Relaxed surfaces of Tl2MgNiAl10F36 (P-1)

Miller indices refer to the conventional cell with roughly a = 7.0 Å, b = 10.0 Å, c = 14.3 Å, alpha = 44.3°, beta = 89.9°, gamma = 69.5°. A slab's termination, or an adsorbate's site, needn't be the most stable one. Unless it was free, the lattice is the bulk crystal's, which may come from another functional.

A (011) slab (20 Al, 72 F, 2 Mg, 2 Ni and 4 Tl atoms, net moment 4 μB), relaxed in r2SCAN with the first 56 atoms held:
100
Lattice="7.0235 0 0 -3.4912 9.4204 0 0 0 32.5784" pbc="T T F"
F 4.037 6.904 11.271
F 4 2.59 11.608
F -0.444 2.526 11.654
F 0.245 0.041 11.823
F 3.295 0.158 11.818
F -1.715 4.748 11.832
F 1.885 7.827 12.135
Al 5.279 3.185 12.74
Mg 0.022 7.896 12.74
Al 3.533 7.896 12.74
F -1.842 7.964 13.345
F 5.25 1.623 13.648
F 0.24 6.213 13.662
F 3.289 6.33 13.657
F 3.978 3.845 13.826
F -0.465 3.781 13.872
F 3.03 8.887 14.209
F 0.475 8.925 14.352
F 1.782 4.651 14.928
Al 5.262 0.484 15.047
Al 0.032 5.119 14.997
Al 3.51 5.135 14.998
F -1.749 5.545 15.153
F -0.437 1.497 15.843
F 3.976 1.507 15.872
Tl -1.67 8.535 16.062
F 0.313 6.442 16.175
F 3.23 6.443 16.172
F -0.175 3.955 16.412
F 3.719 3.956 16.404
F 1.835 8.887 16.478
F 1.765 2.311 16.862
Al 0.012 2.423 17.342
Al 3.524 2.423 17.342
Ni 1.778 7.133 17.342
F 5.282 2.536 17.821
F 1.721 5.379 18.205
F 0.198 0.891 18.272
F 3.328 0.89 18.28
F 0.326 7.824 18.511
F 3.243 7.825 18.508
Tl -1.797 5.731 18.622
F 0.461 3.349 18.84
F 3.071 3.339 18.811
F -1.719 8.721 19.531
Al 1.785 4.362 19.636
Al 0.046 9.131 19.685
Al 3.524 9.147 19.686
F 5.265 0.196 19.756
F 3.081 5.341 20.331
F 0.526 5.38 20.474
F 0.489 1.065 20.811
F 3.069 1.001 20.857
F 1.798 3.224 21.035
F 0.267 7.937 21.026
F 3.316 8.054 21.022
F 0.312 4.411 6.735
F 1.731 0.659 6.978
F 3.159 5.226 7.274
F 5.16 3.74 7.818
Al -0.079 3.83 8.221
Ni -1.757 8.774 8.178
Al 3.462 4 8.363
F 1.693 3.87 8.77
F -0.217 2.289 9.032
F -1.828 6.962 8.966
F 3.619 2.37 9.063
Tl 1.786 7.263 9.235
F -3.236 9.248 9.349
F -0.267 9.289 9.317
F -0.471 4.924 9.55
F 3.924 4.914 9.792
F 5.261 0.812 10.35
Al -1.724 5.936 10.44
Al -0.008 1.194 10.486
Al 3.491 1.229 10.479
F 1.724 1.659 10.54
F -0.421 6.889 11.106
F -1.647 6.321 21.278
Al 1.763 1.638 21.931
Al 0.001 6.399 21.93
Mg 3.519 6.364 21.966
F 1.652 6.437 22.542
F 1.733 0.057 22.804
F -0.293 4.821 22.778
F 3.846 4.714 22.943
F 3.071 2.128 23.096
F 0.484 2.242 23.056
F -0.556 7.322 23.373
F 4.051 7.165 23.684
F 5.339 2.967 23.937
Al -0.015 3.661 24.043
Al 3.578 3.492 24.105
F 1.773 3.959 24.142
Al -1.873 8.415 24.21
F -3.161 9.193 25.03
Tl 1.687 7.509 25.415
F -0.67 8.669 25.381
F -0.274 4.42 25.498
F 3.651 3.552 25.751

A (100) slab (20 Al, 72 F, 2 Mg, 2 Ni and 4 Tl atoms, net moment 4 μB), relaxed in r2SCAN with the first 40 atoms held:
100
Lattice="9.9684 0 0 0.1962 10.059 0 0 0 26.6064" pbc="T T F"
F 8.957 1.463 11.091
F 1.168 3.549 11.1
F 1.486 6.068 11.198
F 6.399 1.168 11.277
F 1.506 1.062 11.445
F 6.61 5.902 11.39
Al 0.159 4.997 11.536
Al 0.035 0.029 11.603
Al 4.987 0.033 11.621
Al 2.573 2.515 11.578
Al 7.557 2.515 11.578
Al 5.111 5.001 11.554
Mg 2.671 7.544 11.578
Ni 7.655 7.544 11.578
F 3.64 3.968 11.711
F 8.701 9.186 11.766
F 8.716 3.862 11.879
F 3.857 9.02 11.959
F 3.978 1.481 12.057
F 6.157 3.567 12.066
F 1.18 8.697 12.138
F 9.143 6.353 12.173
F 7.749 2.001 13.315
F 2.13 2.685 13.334
F 0.708 4.76 13.273
F 4.936 5.515 13.294
F 5.808 9.904 13.313
F 9.852 0.538 13.363
F 2.78 6.952 13.444
F 7.193 7.69 13.506
Tl 0.298 7.595 14.523
Al 8.795 1.258 14.615
F 9.827 2.742 14.583
Al 1.41 3.743 14.606
Al 3.909 6.287 14.615
F 4.909 7.82 14.559
Al 6.408 8.831 14.623
F 7.959 9.832 14.646
F 2.908 4.754 14.67
Tl 7.519 4.979 14.706
F 8.836 6.35 6.971
F 7.101 3.032 7.255
F 2.411 8.168 7.269
F 4.469 0.308 7.367
F 10.149 9.526 7.39
Tl 7.765 0.258 8.052
Tl 4.636 7.719 8.148
F 2.178 0.475 8.414
F 4.953 2.548 8.359
Al 1.366 8.857 8.474
Al 3.755 1.208 8.624
Al 6.39 3.703 8.617
F 7.275 5.232 8.558
Al 8.858 6.329 8.623
F 0.398 7.301 8.761
F 7.978 7.487 9.548
F 2.537 8.307 9.738
F 3.005 2.344 9.811
F 7.373 2.931 9.841
F 5.273 4.454 9.777
F 9.482 5.162 9.809
F 4.495 0.273 9.884
F 0.387 9.649 9.858
F 4.145 6.366 11.003
F 6.168 8.737 11.026
F 7.736 2.101 15.822
F 0.66 4.78 15.821
F 4.97 5.56 15.823
F 9.815 0.566 15.939
F 2.144 2.682 15.863
F 2.845 6.991 15.898
F 7.047 7.777 15.938
F 5.706 9.875 15.98
F 8.718 6.233 16.597
F 1.645 8.949 17.051
F 9.025 8.731 17.247
F 3.728 1.209 17.306
F 6.414 3.719 17.375
Al 7.578 2.42 17.546
Al 2.69 7.578 17.546
F 4.068 8.662 17.5
Al 2.517 2.513 17.572
Mg 5.048 5.091 17.704
Ni 9.984 5.21 17.732
Al 7.764 7.46 17.656
Al 0.264 10.007 17.738
Al 5.269 10.009 17.824
F 1.305 1.297 17.931
F 6.262 1.345 17.924
F 3.843 3.601 17.894
F 8.782 3.632 17.851
F 6.445 6.324 17.977
F 1.275 6.684 17.97
F 8.697 1.167 18.104
F 1.438 3.765 18.213
F 6.667 8.828 18.174
F 3.701 6.365 18.297
F 8.733 6.711 18.912
F 0.495 9.438 19.288
F 4.603 0.102 19.425

A (012) slab (20 Al, 72 F, 2 Mg, 2 Ni and 4 Tl atoms, net moment 4 μB), relaxed in r2SCAN with the first 43 atoms held:
100
Lattice="7.0235 0 0 0.0216 12.1263 0 0 0 28.6879" pbc="T T F"
F 1.733 6.304 12.248
F 5.234 0.159 12.341
F 0.272 1.519 12.326
F 3.188 1.518 12.323
F 3.98 7.671 12.275
F 6.56 7.664 12.354
Ni 1.737 2.855 12.561
Al 3.483 5.946 12.559
Al 7.028 5.935 12.57
Al 5.259 8.918 12.561
Al 3.491 11.901 12.551
Al 7.036 11.89 12.563
F 0.285 4.192 12.798
F 3.202 4.191 12.796
F 5.264 5.55 12.781
F 3.959 10.172 12.767
F 6.539 10.165 12.846
F 1.762 11.533 12.873
F 0.226 6.174 14.35
F 3.275 6.247 14.258
F 5.23 8.589 14.338
F 3.678 0.074 14.361
F 6.808 0.08 14.367
F 1.68 2.368 14.454
Tl 5.185 2.914 14.458
F 5.357 5.348 15.794
F 3.04 3.957 15.868
F 0.485 4.091 15.931
F 3.957 10.202 15.874
F 6.567 10.174 15.863
F 1.746 11.477 15.909
Mg 3.493 5.851 16.136
Al 7.005 5.851 16.136
Al 5.243 8.911 16.113
Al 3.504 11.914 16.136
Al 7.016 11.914 16.136
Al 1.744 2.792 16.158
F 6.501 7.612 16.34
F 5.241 0.225 16.363
F 0.42 1.528 16.408
F 3.03 1.5 16.398
F 3.947 7.745 16.404
F 1.63 6.355 16.477
Tl 2.403 8.386 6.63
F 3.869 0.04 7.25
F 3.302 6.21 7.318
F 0.3 6.367 7.285
F 4.929 8.531 7.304
F 0.498 4.19 8.649
F 6.456 10.138 8.619
F 1.819 11.552 8.629
F 3.034 4.113 8.725
F 0.481 1.738 8.759
F 5.279 5.44 8.816
Al 0.025 6.013 8.916
Al 3.526 11.925 8.882
Al 1.722 2.952 9.036
Al 3.514 5.951 8.99
Al 5.223 8.913 8.954
F 3.92 10.172 8.96
Mg 7.022 11.895 9.021
F 2.957 1.679 9.096
F 6.517 7.677 9.307
F 5.173 0.387 9.366
F 1.771 6.303 9.38
F 3.958 7.635 9.419
Tl 5.278 2.892 10.309
F 1.616 3.259 10.706
F 3.702 5.548 10.793
F 6.826 5.623 10.775
F 5.326 9.276 10.821
F 3.254 11.74 10.78
F 0.25 11.608 10.88
Tl 1.712 8.916 17.612
F 6.744 5.609 17.941
F 5.27 9.225 17.885
F 3.315 11.511 17.878
F 0.198 11.599 17.927
F 1.795 3.112 18.008
F 3.787 5.66 18.033
F 5.23 0.15 19.424
F 0.486 1.488 19.414
F 3.131 1.479 19.532
Al 6.988 5.698 19.636
Al 3.545 11.886 19.565
Al 3.553 5.723 19.692
F 1.745 6.157 19.737
Al 1.752 2.703 19.82
Ni 5.297 8.875 19.803
Al 0.023 11.9 19.814
F 6.646 7.378 19.941
F 6.769 10.102 19.877
F 0.44 4.074 19.984
F 3.07 4.097 20.045
F 1.862 11.526 19.968
F 3.894 7.396 20.088
F 5.287 5.322 20.156
F 3.968 10.289 20.183
F 6.781 12.119 21.448
F 1.777 2.459 21.468

A (111) slab (20 Al, 72 F, 2 Mg, 2 Ni and 4 Tl atoms, net moment 4 μB), relaxed in r2SCAN with the first 35 atoms held:
100
Lattice="9.9677 0 0 2.6851 9.6959 0 0 0 26.8514" pbc="T T F"
F 7.56 8.048 11.324
F 3.7 0.674 11.48
F 10.115 8.171 11.53
F 5.044 8.31 11.746
F 3.643 3.174 11.909
F 2.473 7.439 12.159
F 1.572 1.797 12.433
F 4.414 5.554 12.375
Al 5.2 3.949 12.521
Al 11.458 8.879 12.514
F 8.91 6.228 12.588
Al 6.498 8.872 12.556
F 5.859 2.285 12.839
F 7.723 0.557 13.033
F 6.674 4.679 13.084
Tl 11.271 4.956 13.329
F 7.96 9.569 13.351
F 2.895 9.56 13.501
F 6.534 7.439 13.588
F 5.441 9.69 13.817
F 10.916 7.988 14.004
Al 1.379 1.101 14.11
Al 6.363 1.101 14.11
Mg 7.705 5.949 14.11
F 4.495 3.909 14.217
F 9.97 2.207 14.403
F 8.877 4.458 14.633
F 2.549 2.338 14.72
F 7.451 2.329 14.87
Tl 4.14 6.941 14.892
F 8.737 7.218 15.136
F 5.003 1.644 15.188
F 9.552 9.613 15.382
F 6.501 5.67 15.632
Al 8.913 3.025 15.665
F 9.254 8.422 6.527
F 3.099 2.095 6.69
Tl 7.002 9.08 7.086
F 5.321 1.747 7.742
Al 3.987 2.824 7.924
F 7.083 5.724 7.907
Mg 10.279 7.828 7.898
F 2.524 3.989 8.147
F 11.317 6.275 8.176
F 5.001 4.23 8.283
F 11.52 9.205 8.407
F 9.93 4.216 8.736
F 7.353 3.423 9.031
F 9.401 1.742 9.111
Al 1.56 4.937 9.311
Al 6.355 5.01 9.263
F 9.065 7.601 9.331
Al 0.064 0.094 9.525
F 3.634 2.212 9.54
F 3.507 8.257 9.523
Al 8.885 3.289 9.736
F 5.494 6.42 9.786
F 1.571 0.906 9.968
F 2.955 5.505 10.13
F 7.9 5.503 10.324
F 1.57 3.418 10.444
F 10.426 5.795 10.562
F 5.749 4.068 10.773
Al 2.635 2.026 10.993
Ni 4.013 6.896 10.951
Al 8.932 6.897 10.951
F 9.284 0.119 11.082
F 8.992 3.178 11.367
Al 3.95 3.017 15.698
Al 10.235 7.97 15.683
F 1.174 0.412 15.769
F 10.989 6.37 15.989
F 2.972 4.433 16.186
F 11.788 8.732 16.228
F 10.402 3.625 16.404
F 9.031 1.555 16.728
F 5.339 3.659 16.653
F 7.896 3.9 16.868
F 3.379 2.04 17.085
Al 0.111 0.194 17.293
Al 6.47 4.915 17.272
Ni 1.409 4.966 17.395
F 9.576 8.051 17.402
F 5 6.03 17.648
F 4.004 8.403 17.594
F 7.481 6.425 17.795
F 1.281 1.227 18.164
F 2.483 6.312 18.423
F 9.88 5.644 18.571
Al 3.989 7.033 18.635
Al 8.888 7.001 18.578
Al 2.69 2.25 18.719
F 11.902 9.421 18.667
F 1.583 3.584 18.787
F 6.517 4.36 18.894
F 3.975 3.364 19.148
F 3.262 1.063 19.768
F 8.602 7.793 19.973
F 4.554 7.24 20.144
Tl 5.862 2.207 20.158
